Relaxed structures from a DFT study of an adlayer of acac on Si-terminated PtSi(011) (axes b < a < c)

They can include metastable forms and reference structures, such as a clean host or a free molecule. Learned potentials proposed many of the starting structures, and made any amorphous part.

A slab (C10H14O4Pt48Si48), relaxed in rev-vdW-DF2 with the first 48 atoms held:
124
Lattice="13.2958 0 0 -5.9615 11.8844 0 0 0 27.5" pbc="T T F"
Si 6.135 1.099 6
Si 12.101 1.52 6
Si 1.321 4.07 6
Si 7.286 4.491 6
Si -3.494 7.041 6
Si 2.472 7.462 6
Si 4.988 10.012 6
Si -2.342 10.433 6
Pt 3.877 0.831 6.859
Pt 8.06 2.352 6.859
Pt -0.938 3.802 6.859
Pt 3.245 5.323 6.859
Pt 7.544 6.773 6.859
Pt -1.569 8.294 6.859
Pt 2.729 9.744 6.859
Pt 6.912 11.265 6.859
Pt 10.164 0.376 7.21
Pt 1.167 1.826 7.21
Pt 5.35 3.347 7.21
Pt 9.648 4.797 7.21
Pt 0.535 6.318 7.21
Pt 4.834 7.768 7.21
Pt -4.279 9.289 7.21
Pt 0.019 10.739 7.21
Si 7.906 0.108 8.069
Si 10.422 2.658 8.069
Si 3.091 3.079 8.069
Si 5.607 5.629 8.069
Si -1.723 6.051 8.069
Si 0.793 8.601 8.069
Si 6.758 9.022 8.069
Si -4.021 11.572 8.069
Si 4.608 0.151 9.099
Si 7.124 2.701 9.099
Si -0.206 3.122 9.099
Si 2.31 5.672 9.099
Si 8.275 6.093 9.099
Si -2.505 8.643 9.099
Si 3.461 9.065 9.099
Si 5.977 11.615 9.099
Pt 0.567 0.984 9.958
Pt 4.866 2.433 9.958
Pt 9.049 3.955 9.958
Pt 0.051 5.405 9.958
Pt 4.234 6.926 9.958
Pt 8.533 8.376 9.958
Pt -0.58 9.897 9.958
Pt 3.719 11.347 9.958
Pt 6.939 0.479 10.255
Pt 11.178 1.961 10.283
Pt 2.129 3.437 10.265
Pt 6.376 4.932 10.267
Pt -2.682 6.41 10.265
Pt 1.535 7.902 10.27
Pt 5.801 9.375 10.272
Pt -3.273 10.877 10.269
Si 4.122 4.622 11.03
Si 1.72 10.213 11.043
Si 2.828 1.293 11.132
Si 8.945 1.643 11.115
Si -1.979 4.27 11.134
Si 6.526 7.242 11.119
Si -0.701 7.574 11.112
Si 7.789 10.553 11.134
Si -0.453 1.208 12.314
Si 5.524 1.626 12.278
Si 8.047 4.2 12.281
Si 0.655 4.609 12.29
Si 3.202 7.154 12.256
Si 9.186 7.604 12.29
Si -1.627 10.147 12.283
Si 4.409 10.533 12.284
Pt 5.698 3.933 13.014
Pt 10.009 5.422 13.047
Pt 0.38 11.319 12.985
Pt 10.498 0.934 13.114
Pt 1.524 2.423 13.083
Pt 2.98 4.874 13.085
Pt 0.876 6.912 13.105
Pt 5.183 8.321 13.095
Pt 2.44 9.335 13.135
Pt -3.91 9.903 13.079
Pt 7.825 1.909 13.194
Pt -1.273 3.369 13.218
Pt 7.243 6.372 13.219
Pt -1.794 7.854 13.214
Pt 6.677 10.785 13.224
Pt 3.567 0.458 13.252
Si 3.799 2.792 14.083
Si 4.962 6.032 14.052
Si 0.192 9.087 14.056
Si 2.583 11.61 14.082
Si 1.266 0.174 14.195
Si 9.749 3.166 14.174
Si -1.033 5.669 14.192
Si 7.479 8.645 14.202
O 4.662 5.882 15.731
O 0.184 9.373 15.747
O 3.955 2.953 15.799
H 2.866 7.867 15.793
O 2.413 11.387 15.788
H -2.41 9.901 15.942
H 8.076 2.122 16.399
C 3.523 5.949 16.417
H 1.61 1.89 16.543
C -0.399 10.329 16.466
C 7.505 0.094 16.608
C 3.043 3.452 16.635
C 3.061 7.323 16.74
C 2.828 4.816 16.851
C -1.803 10.038 16.859
C 0.257 11.496 16.867
C 7.979 1.367 17.208
H 3.864 7.883 17.248
C 2.207 2.425 17.312
H 2.147 7.333 17.345
H -1.853 9.079 17.401
H 5.629 0.251 17.526
H 1.981 5.036 17.503
H -2.246 10.834 17.469
H 8.991 1.24 17.623
H 2.85 1.663 17.781
H 7.299 1.754 17.975
H 1.53 2.853 18.06

A slab (C15H21O6Pt48Si48), relaxed in rev-vdW-DF2 with the first 48 atoms held:
138
Lattice="13.2958 0 0 -5.9615 11.8844 0 0 0 27.5" pbc="T T F"
Si 6.135 1.099 6
Si 12.101 1.52 6
Si 1.321 4.07 6
Si 7.286 4.491 6
Si -3.494 7.041 6
Si 2.472 7.462 6
Si 4.988 10.012 6
Si -2.342 10.433 6
Pt 3.877 0.831 6.859
Pt 8.06 2.352 6.859
Pt -0.938 3.802 6.859
Pt 3.245 5.323 6.859
Pt 7.544 6.773 6.859
Pt -1.569 8.294 6.859
Pt 2.729 9.744 6.859
Pt 6.912 11.265 6.859
Pt 10.164 0.376 7.21
Pt 1.167 1.826 7.21
Pt 5.35 3.347 7.21
Pt 9.648 4.797 7.21
Pt 0.535 6.318 7.21
Pt 4.834 7.768 7.21
Pt -4.279 9.289 7.21
Pt 0.019 10.739 7.21
Si 7.906 0.108 8.069
Si 10.422 2.658 8.069
Si 3.091 3.079 8.069
Si 5.607 5.629 8.069
Si -1.723 6.051 8.069
Si 0.793 8.601 8.069
Si 6.758 9.022 8.069
Si -4.021 11.572 8.069
Si 4.608 0.151 9.099
Si 7.124 2.701 9.099
Si -0.206 3.122 9.099
Si 2.31 5.672 9.099
Si 8.275 6.093 9.099
Si -2.505 8.643 9.099
Si 3.461 9.065 9.099
Si 5.977 11.615 9.099
Pt 0.567 0.984 9.958
Pt 4.866 2.433 9.958
Pt 9.049 3.955 9.958
Pt 0.051 5.405 9.958
Pt 4.234 6.926 9.958
Pt 8.533 8.376 9.958
Pt -0.58 9.897 9.958
Pt 3.719 11.347 9.958
Pt 6.94 0.485 10.27
Pt 11.167 1.948 10.29
Pt 2.135 3.436 10.265
Pt 6.354 4.925 10.278
Pt -2.686 6.417 10.265
Pt 1.536 7.891 10.29
Pt 5.796 9.393 10.26
Pt -3.268 10.865 10.282
Si -1.951 4.266 11.042
Si 6.53 7.239 11.043
Si 1.706 10.216 11.047
Si 2.838 1.294 11.133
Si 8.929 1.645 11.105
Si 4.121 4.591 11.126
Si -0.705 7.594 11.103
Si 7.797 10.555 11.121
Si -0.439 1.189 12.276
Si 5.502 1.654 12.301
Si 8.022 4.16 12.275
Si 0.726 4.598 12.288
Si 3.194 7.117 12.276
Si 9.214 7.585 12.271
Si -1.628 10.137 12.303
Si 4.381 10.544 12.28
Pt 10.015 5.378 13.015
Pt 5.197 8.334 12.985
Pt 0.382 11.335 13.015
Pt 10.498 0.929 13.141
Pt 1.534 2.425 13.051
Pt -1.248 3.359 13.116
Pt 5.707 3.937 13.13
Pt 7.264 6.361 13.131
Pt 2.42 9.3 13.114
Pt 3.55 0.407 13.222
Pt 7.836 1.903 13.222
Pt 3.03 4.863 13.241
Pt 0.862 6.871 13.158
Pt -1.786 7.854 13.227
Pt -3.949 9.846 13.155
Pt 6.677 10.812 13.209
Si 9.814 3.142 14.08
Si -1.079 5.629 14.076
Si 5.015 6.118 14.073
Si 7.39 8.622 14.096
Si 0.188 9.108 14.078
Si 2.599 11.576 14.077
Si 1.262 0.198 14.198
Si 3.794 2.686 14.224
H 7.319 4.284 15.733
O 9.824 3.501 15.771
O -1.037 5.344 15.773
O 4.984 6.425 15.761
O 7.257 8.394 15.807
O 0.217 9.428 15.779
H -2.279 10.284 15.787
O 2.666 11.241 15.768
H 2.399 7.014 15.858
C 9.328 4.582 16.387
C 4.402 7.415 16.441
C -0.256 10.501 16.43
H 7.051 11.017 16.446
C 6.388 9.007 16.621
C 7.865 4.553 16.655
C -1.717 10.476 16.719
C -1.785 5.84 16.752
C 2.976 7.178 16.791
C 5.082 8.567 16.848
C 1.937 11.751 16.76
C 10.146 5.585 16.912
H 7.488 5.516 17.023
C 0.577 11.494 16.95
H 9.08 1.618 17.056
H -0.595 7.575 17.09
C 6.898 10.257 17.242
H -2.069 11.418 17.157
H 2.532 8.018 17.341
H 7.633 3.761 17.391
H 2.878 6.247 17.375
H -1.955 9.639 17.401
H 4.491 9.231 17.482
H 9.64 6.253 17.613
H 6.05 0.271 17.669
C 8.658 0.789 17.651
C -1.044 6.749 17.67
H 7.89 10.085 17.69
H 6.213 10.664 17.996
H 9.523 0.257 18.084
H -0.203 6.2 18.127
H 8.04 1.186 18.465
H -1.683 7.15 18.466

A slab (C15H21O6Pt48Si48), relaxed in rev-vdW-DF2 with the first 48 atoms held:
138
Lattice="13.2958 0 0 -5.9615 11.8844 0 0 0 27.5" pbc="T T F"
Si 6.135 1.099 6
Si 12.101 1.52 6
Si 1.321 4.07 6
Si 7.286 4.491 6
Si -3.494 7.041 6
Si 2.472 7.462 6
Si 4.988 10.012 6
Si -2.342 10.433 6
Pt 3.877 0.831 6.859
Pt 8.06 2.352 6.859
Pt -0.938 3.802 6.859
Pt 3.245 5.323 6.859
Pt 7.544 6.773 6.859
Pt -1.569 8.294 6.859
Pt 2.729 9.744 6.859
Pt 6.912 11.265 6.859
Pt 10.164 0.376 7.21
Pt 1.167 1.826 7.21
Pt 5.35 3.347 7.21
Pt 9.648 4.797 7.21
Pt 0.535 6.318 7.21
Pt 4.834 7.768 7.21
Pt -4.279 9.289 7.21
Pt 0.019 10.739 7.21
Si 7.906 0.108 8.069
Si 10.422 2.658 8.069
Si 3.091 3.079 8.069
Si 5.607 5.629 8.069
Si -1.723 6.051 8.069
Si 0.793 8.601 8.069
Si 6.758 9.022 8.069
Si -4.021 11.572 8.069
Si 4.608 0.151 9.099
Si 7.124 2.701 9.099
Si -0.206 3.122 9.099
Si 2.31 5.672 9.099
Si 8.275 6.093 9.099
Si -2.505 8.643 9.099
Si 3.461 9.065 9.099
Si 5.977 11.615 9.099
Pt 0.567 0.984 9.958
Pt 4.866 2.433 9.958
Pt 9.049 3.955 9.958
Pt 0.051 5.405 9.958
Pt 4.234 6.926 9.958
Pt 8.533 8.376 9.958
Pt -0.58 9.897 9.958
Pt 3.719 11.347 9.958
Pt 6.94 0.485 10.269
Pt 11.167 1.948 10.29
Pt 2.136 3.436 10.265
Pt 6.354 4.924 10.278
Pt -2.686 6.417 10.265
Pt 1.537 7.891 10.29
Pt 5.796 9.393 10.261
Pt -3.268 10.866 10.281
Si -1.951 4.266 11.043
Si 6.53 7.239 11.042
Si 1.706 10.216 11.047
Si 2.838 1.294 11.133
Si 8.929 1.645 11.105
Si 4.121 4.591 11.127
Si -0.705 7.594 11.103
Si 7.797 10.556 11.121
Si -0.438 1.188 12.277
Si 5.502 1.654 12.301
Si 8.022 4.158 12.274
Si 0.727 4.598 12.289
Si 3.195 7.117 12.276
Si 9.214 7.583 12.27
Si -1.627 10.137 12.302
Si 4.383 10.544 12.28
Pt 10.015 5.377 13.014
Pt 5.198 8.334 12.987
Pt 0.382 11.334 13.015
Pt 10.499 0.928 13.141
Pt 1.535 2.425 13.052
Pt -1.247 3.359 13.116
Pt 5.707 3.936 13.13
Pt 7.264 6.359 13.127
Pt 2.421 9.299 13.114
Pt 3.55 0.406 13.222
Pt 7.836 1.902 13.221
Pt 3.031 4.863 13.243
Pt 0.863 6.87 13.158
Pt -1.785 7.854 13.226
Pt -3.947 9.846 13.152
Pt 6.679 10.811 13.211
Si 9.815 3.14 14.078
Si -1.079 5.628 14.076
Si 5.016 6.12 14.074
Si 7.395 8.62 14.091
Si 0.189 9.108 14.078
Si 2.599 11.575 14.078
Si 1.262 0.197 14.2
Si 3.794 2.686 14.225
H 7.314 4.282 15.726
O 9.82 3.499 15.77
O -1.042 5.345 15.773
O 4.992 6.434 15.762
H 2.414 7.055 15.847
O 7.282 8.383 15.801
O 0.217 9.427 15.778
H -2.28 10.278 15.786
O 2.665 11.241 15.769
C 9.322 4.581 16.384
C 4.42 7.432 16.439
C -0.257 10.5 16.429
H 7.134 10.993 16.486
C 7.859 4.551 16.649
C 6.427 8.995 16.63
C -1.717 10.472 16.718
C -1.792 5.84 16.751
C 2.989 7.216 16.782
C 1.934 11.754 16.758
C 10.139 5.586 16.908
C 5.116 8.571 16.855
C 0.575 11.495 16.948
H 9.077 1.622 17.047
H 7.481 5.512 17.018
H -0.603 7.574 17.093
H -2.072 11.413 17.156
H 2.553 8.065 17.323
C 6.963 10.225 17.27
H 7.627 3.757 17.383
H 2.875 6.29 17.37
H -1.954 9.635 17.4
H 4.534 9.238 17.494
C 8.651 0.798 17.646
H 9.631 6.253 17.608
H 6.046 0.273 17.665
C -1.052 6.748 17.671
H 7.951 10.022 17.715
H 6.288 10.633 18.031
H 9.512 0.269 18.09
H -0.212 6.198 18.128
H 8.027 1.203 18.452
H -1.691 7.146 18.468

A slab (C15H21O6Pt48Si48), relaxed in rev-vdW-DF2 with the first 48 atoms held:
138
Lattice="13.2958 0 0 -5.9615 11.8844 0 0 0 27.5" pbc="T T F"
Si 6.135 1.099 6
Si 12.101 1.52 6
Si 1.321 4.07 6
Si 7.286 4.491 6
Si -3.494 7.041 6
Si 2.472 7.462 6
Si 4.988 10.012 6
Si -2.342 10.433 6
Pt 3.877 0.831 6.859
Pt 8.06 2.352 6.859
Pt -0.938 3.802 6.859
Pt 3.245 5.323 6.859
Pt 7.544 6.773 6.859
Pt -1.569 8.294 6.859
Pt 2.729 9.744 6.859
Pt 6.912 11.265 6.859
Pt 10.164 0.376 7.21
Pt 1.167 1.826 7.21
Pt 5.35 3.347 7.21
Pt 9.648 4.797 7.21
Pt 0.535 6.318 7.21
Pt 4.834 7.768 7.21
Pt -4.279 9.289 7.21
Pt 0.019 10.739 7.21
Si 7.906 0.108 8.069
Si 10.422 2.658 8.069
Si 3.091 3.079 8.069
Si 5.607 5.629 8.069
Si -1.723 6.051 8.069
Si 0.793 8.601 8.069
Si 6.758 9.022 8.069
Si -4.021 11.572 8.069
Si 4.608 0.151 9.099
Si 7.124 2.701 9.099
Si -0.206 3.122 9.099
Si 2.31 5.672 9.099
Si 8.275 6.093 9.099
Si -2.505 8.643 9.099
Si 3.461 9.065 9.099
Si 5.977 11.615 9.099
Pt 0.567 0.984 9.958
Pt 4.866 2.433 9.958
Pt 9.049 3.955 9.958
Pt 0.051 5.405 9.958
Pt 4.234 6.926 9.958
Pt 8.533 8.376 9.958
Pt -0.58 9.897 9.958
Pt 3.719 11.347 9.958
Pt 6.938 0.48 10.267
Pt 11.16 1.952 10.288
Pt 2.131 3.436 10.275
Pt 6.356 4.931 10.271
Pt -2.69 6.42 10.268
Pt 1.542 7.894 10.291
Pt 5.799 9.371 10.268
Pt -3.254 10.87 10.273
Si -1.952 4.27 11.045
Si 1.71 10.214 11.047
Si 7.789 10.561 11.034
Si 2.855 1.3 11.12
Si 8.92 1.651 11.101
Si 4.126 4.602 11.142
Si 6.501 7.228 11.131
Si -0.695 7.585 11.105
Si -0.472 1.198 12.256
Si 5.516 1.664 12.286
Si 8.016 4.202 12.289
Si 0.728 4.581 12.295
Si 3.235 7.109 12.298
Si 9.199 7.567 12.28
Si -1.6 10.131 12.283
Si 4.356 10.527 12.275
Pt 10.014 5.383 13.028
Pt -3.929 9.867 13.04
Pt 0.38 11.338 13.012
Pt 1.514 2.372 13.089
Pt -1.252 3.358 13.122
Pt 5.725 3.957 13.08
Pt 0.871 6.865 13.136
Pt 5.202 8.344 13.093
Pt 2.418 9.291 13.117
Pt 6.659 10.809 13.1
Pt 3.583 0.431 13.22
Pt 10.479 0.924 13.15
Pt 7.833 1.913 13.216
Pt 3.005 4.83 13.234
Pt -1.784 7.849 13.221
Pt 7.247 6.399 13.256
Si 1.302 0.099 14.055
Si 9.807 3.141 14.078
Si -1.063 5.635 14.077
Si 7.465 8.723 14.107
Si 0.192 9.096 14.072
Si 2.581 11.571 14.083
Si 3.82 2.702 14.227
Si 4.933 6.097 14.204
H -2.335 10.188 15.732
O -4.934 11.857 15.742
H -0.727 2 15.83
O 9.834 3.472 15.778
H 7.327 4.251 15.777
O -1.027 5.319 15.769
O 7.602 8.916 15.826
O 0.178 9.432 15.766
O 2.618 11.285 15.785
C 13.18 0.055 16.428
C 9.345 4.55 16.409
H 5.194 7.915 16.439
C -0.326 10.512 16.38
C 6.656 9.45 16.609
C 7.884 4.51 16.695
C -1.771 5.824 16.75
C -1.789 10.466 16.651
C 1.849 11.786 16.749
C -0.536 1.439 16.769
C 6.481 10.821 16.825
C 10.164 5.557 16.924
C 0.485 11.524 16.899
H -2.177 11.423 17.02
H 9.027 1.619 17.096
H 7.512 5.467 17.081
H -0.591 7.572 17.06
C 5.745 8.456 17.238
H 0.284 1.974 17.276
H 11.852 1.468 17.384
H 7.662 3.711 17.426
H -2.01 9.673 17.39
H 5.618 11.061 17.447
H 5.932 0.309 17.593
H 9.661 6.223 17.63
C 8.532 0.82 17.675
C -1.03 6.749 17.651
H 6.329 7.691 17.776
H 5.022 8.917 17.921
H -0.18 6.213 18.106
H 9.334 0.265 18.193
H 7.868 1.255 18.431
H -1.666 7.153 18.448

A slab (C15H21O6Pt48Si48), relaxed in rev-vdW-DF2 with the first 48 atoms held:
138
Lattice="13.2958 0 0 -5.9615 11.8844 0 0 0 27.5" pbc="T T F"
Si 6.135 1.099 6
Si 12.101 1.52 6
Si 1.321 4.07 6
Si 7.286 4.491 6
Si -3.494 7.041 6
Si 2.472 7.462 6
Si 4.988 10.012 6
Si -2.342 10.433 6
Pt 3.877 0.831 6.859
Pt 8.06 2.352 6.859
Pt -0.938 3.802 6.859
Pt 3.245 5.323 6.859
Pt 7.544 6.773 6.859
Pt -1.569 8.294 6.859
Pt 2.729 9.744 6.859
Pt 6.912 11.265 6.859
Pt 10.164 0.376 7.21
Pt 1.167 1.826 7.21
Pt 5.35 3.347 7.21
Pt 9.648 4.797 7.21
Pt 0.535 6.318 7.21
Pt 4.834 7.768 7.21
Pt -4.279 9.289 7.21
Pt 0.019 10.739 7.21
Si 7.906 0.108 8.069
Si 10.422 2.658 8.069
Si 3.091 3.079 8.069
Si 5.607 5.629 8.069
Si -1.723 6.051 8.069
Si 0.793 8.601 8.069
Si 6.758 9.022 8.069
Si -4.021 11.572 8.069
Si 4.608 0.151 9.099
Si 7.124 2.701 9.099
Si -0.206 3.122 9.099
Si 2.31 5.672 9.099
Si 8.275 6.093 9.099
Si -2.505 8.643 9.099
Si 3.461 9.065 9.099
Si 5.977 11.615 9.099
Pt 0.567 0.984 9.958
Pt 4.866 2.433 9.958
Pt 9.049 3.955 9.958
Pt 0.051 5.405 9.958
Pt 4.234 6.926 9.958
Pt 8.533 8.376 9.958
Pt -0.58 9.897 9.958
Pt 3.719 11.347 9.958
Pt 6.938 0.478 10.258
Pt 11.173 1.959 10.282
Pt 2.123 3.432 10.292
Pt 6.371 4.931 10.269
Pt -2.684 6.405 10.263
Pt 1.538 7.903 10.274
Pt 5.795 9.366 10.289
Pt -3.26 10.875 10.27
Si 4.119 4.623 11.047
Si 1.716 10.212 11.049
Si 7.782 10.572 11.047
Si 2.853 1.296 11.114
Si 8.939 1.645 11.115
Si -1.981 4.267 11.143
Si 6.531 7.23 11.103
Si -0.697 7.567 11.116
Si -0.486 1.221 12.301
Si 5.52 1.633 12.282
Si 8.057 4.196 12.281
Si 0.652 4.593 12.297
Si 3.211 7.133 12.276
Si 9.205 7.57 12.284
Si -1.61 10.135 12.278
Si 4.372 10.517 12.264
Pt 5.713 3.942 13.018
Pt -3.923 9.887 13.027
Pt 0.381 11.318 12.99
Pt 10.481 0.921 13.113
Pt 1.495 2.377 13.128
Pt 2.969 4.84 13.112
Pt 10.012 5.409 13.07
Pt 0.879 6.901 13.099
Pt 5.182 8.3 13.137
Pt 2.441 9.324 13.142
Pt 6.652 10.786 13.127
Pt 3.575 0.453 13.241
Pt 7.82 1.905 13.197
Pt -1.282 3.372 13.242
Pt 7.25 6.388 13.224
Pt -1.788 7.848 13.223
Si 1.289 0.1 14.081
Si 3.82 2.776 14.089
Si 4.957 6.019 14.075
Si 7.488 8.7 14.084
Si 0.195 9.085 14.061
Si 2.572 11.599 14.098
Si 9.731 3.158 14.204
Si -1.022 5.669 14.219
H 12.249 1.622 15.67
H 2.718 7.68 15.654
O 4.093 2.84 15.795
O 4.654 5.845 15.761
O 7.801 8.758 15.777
O 0.166 9.366 15.752
O 2.422 11.391 15.811
O -4.951 11.761 15.771
H -2.429 9.864 15.923
H 8.145 2.113 16.431
C 3.46 5.812 16.375
C -0.424 10.337 16.45
C 7.163 11.705 16.408
C 7.487 0.1 16.609
C 12.457 1.128 16.639
C 2.824 7.135 16.611
C 3.32 3.302 16.771
C 7.056 9.19 16.788
C -1.832 10.049 16.838
C 0.232 11.507 16.84
C 2.935 4.638 16.917
C 6.671 10.523 16.965
H 2.337 1.442 17.124
H 1.834 7.048 17.073
H 6.035 7.352 17.127
H 11.509 1.019 17.18
C 7.957 1.365 17.231
H -0.169 1.81 17.189
H 3.477 7.762 17.245
H -1.88 9.116 17.425
H -2.292 10.869 17.404
H 5.593 0.273 17.479
H 2.11 4.798 17.616
H 8.927 1.207 17.73
C 2.83 2.244 17.701
C 6.596 8.109 17.703
H 5.865 10.669 17.688
H 7.234 1.78 17.945
H 7.469 7.585 18.126
H 3.687 1.778 18.218
H 2.143 2.642 18.459
H 5.978 8.493 18.524

A slab (C20H28O8Pt48Si48), relaxed in rev-vdW-DF2 with the first 48 atoms held:
152
Lattice="13.2958 0 0 -5.9615 11.8844 0 0 0 27.5" pbc="T T F"
Si 6.135 1.099 6
Si 12.101 1.52 6
Si 1.321 4.07 6
Si 7.286 4.491 6
Si -3.494 7.041 6
Si 2.472 7.462 6
Si 4.988 10.012 6
Si -2.342 10.433 6
Pt 3.877 0.831 6.859
Pt 8.06 2.352 6.859
Pt -0.938 3.802 6.859
Pt 3.245 5.323 6.859
Pt 7.544 6.773 6.859
Pt -1.569 8.294 6.859
Pt 2.729 9.744 6.859
Pt 6.912 11.265 6.859
Pt 10.164 0.376 7.21
Pt 1.167 1.826 7.21
Pt 5.35 3.347 7.21
Pt 9.648 4.797 7.21
Pt 0.535 6.318 7.21
Pt 4.834 7.768 7.21
Pt -4.279 9.289 7.21
Pt 0.019 10.739 7.21
Si 7.906 0.108 8.069
Si 10.422 2.658 8.069
Si 3.091 3.079 8.069
Si 5.607 5.629 8.069
Si -1.723 6.051 8.069
Si 0.793 8.601 8.069
Si 6.758 9.022 8.069
Si -4.021 11.572 8.069
Si 4.608 0.151 9.099
Si 7.124 2.701 9.099
Si -0.206 3.122 9.099
Si 2.31 5.672 9.099
Si 8.275 6.093 9.099
Si -2.505 8.643 9.099
Si 3.461 9.065 9.099
Si 5.977 11.615 9.099
Pt 0.567 0.984 9.958
Pt 4.866 2.433 9.958
Pt 9.049 3.955 9.958
Pt 0.051 5.405 9.958
Pt 4.234 6.926 9.958
Pt 8.533 8.376 9.958
Pt -0.58 9.897 9.958
Pt 3.719 11.347 9.958
Pt 6.942 0.477 10.273
Pt 11.166 1.944 10.294
Pt 2.127 3.448 10.273
Pt 6.351 4.915 10.295
Pt -2.687 6.419 10.273
Pt 1.537 7.886 10.295
Pt 5.795 9.39 10.273
Pt -3.277 10.858 10.295
Si 2.858 1.296 11.046
Si -1.956 4.266 11.046
Si 6.525 7.237 11.046
Si 1.711 10.209 11.046
Si 8.928 1.643 11.108
Si 4.114 4.614 11.109
Si -0.701 7.586 11.109
Si 7.781 10.557 11.108
Si -0.461 1.176 12.279
Si 5.537 1.631 12.285
Si 8.02 4.147 12.279
Si 0.723 4.602 12.285
Si 3.206 7.118 12.279
Si 9.204 7.573 12.285
Si -1.608 10.089 12.279
Si 4.39 10.544 12.284
Pt 1.535 2.4 13.023
Pt 10.017 5.371 13.023
Pt 5.202 8.342 13.024
Pt 0.388 11.314 13.024
Pt 3.574 0.385 13.12
Pt -1.24 3.356 13.12
Pt 7.241 6.327 13.12
Pt 2.427 9.298 13.12
Pt 10.499 0.922 13.169
Pt 7.845 1.896 13.236
Pt 5.684 3.893 13.17
Pt 3.031 4.867 13.237
Pt 0.869 6.864 13.171
Pt -1.783 7.838 13.238
Pt -3.944 9.836 13.169
Pt 6.698 10.809 13.237
Si 1.336 0.178 14.09
Si 3.745 2.651 14.094
Si 9.817 3.148 14.09
Si -1.07 5.622 14.095
Si 5.003 6.12 14.091
Si 7.413 8.593 14.093
Si 0.189 9.092 14.091
Si 2.599 11.564 14.092
H 2.51 7.278 15.75
H -2.301 10.254 15.747
O 1.34 0.518 15.786
H 12.133 1.322 15.752
O 3.788 2.326 15.787
O 9.82 3.487 15.786
H 7.316 4.293 15.752
O -1.03 5.296 15.787
O 5.01 6.463 15.787
O 7.461 8.268 15.785
O 0.198 9.434 15.787
O 2.65 11.239 15.784
C 0.851 1.606 16.405
C 9.33 4.574 16.406
C 4.524 7.552 16.405
C -0.287 10.525 16.405
C -0.612 1.582 16.676
C 7.867 4.547 16.678
C 3.06 7.535 16.674
C -1.752 10.51 16.672
C 3.038 2.861 16.755
C -1.78 5.832 16.754
C 6.715 8.8 16.757
C 1.906 11.768 16.759
C 1.676 2.608 16.922
C 10.154 5.578 16.922
C 5.353 8.55 16.925
C 0.543 11.521 16.927
H 9.053 1.635 17.046
H -0.983 2.545 17.048
H 4.216 4.619 17.032
H -0.606 7.593 17.026
H 2.693 8.499 17.047
H 7.897 10.554 17.039
H -2.117 11.476 17.043
H 7.496 5.508 17.056
H 12.447 0.787 17.408
H 7.63 3.748 17.405
H 2.818 6.74 17.405
H -1.996 9.717 17.403
H 6.003 0.314 17.623
C 8.618 0.815 17.646
H 1.171 3.287 17.615
C 3.782 3.803 17.637
H 9.648 6.256 17.614
C -1.038 6.778 17.634
H 4.851 9.228 17.621
C 7.464 9.735 17.642
H 9.472 0.285 18.104
H 4.636 3.28 18.103
H -0.183 6.258 18.101
H 8.318 9.208 18.102
H 7.989 1.229 18.444
H 3.147 4.22 18.43
H -1.673 7.196 18.425
H 6.833 10.15 18.439
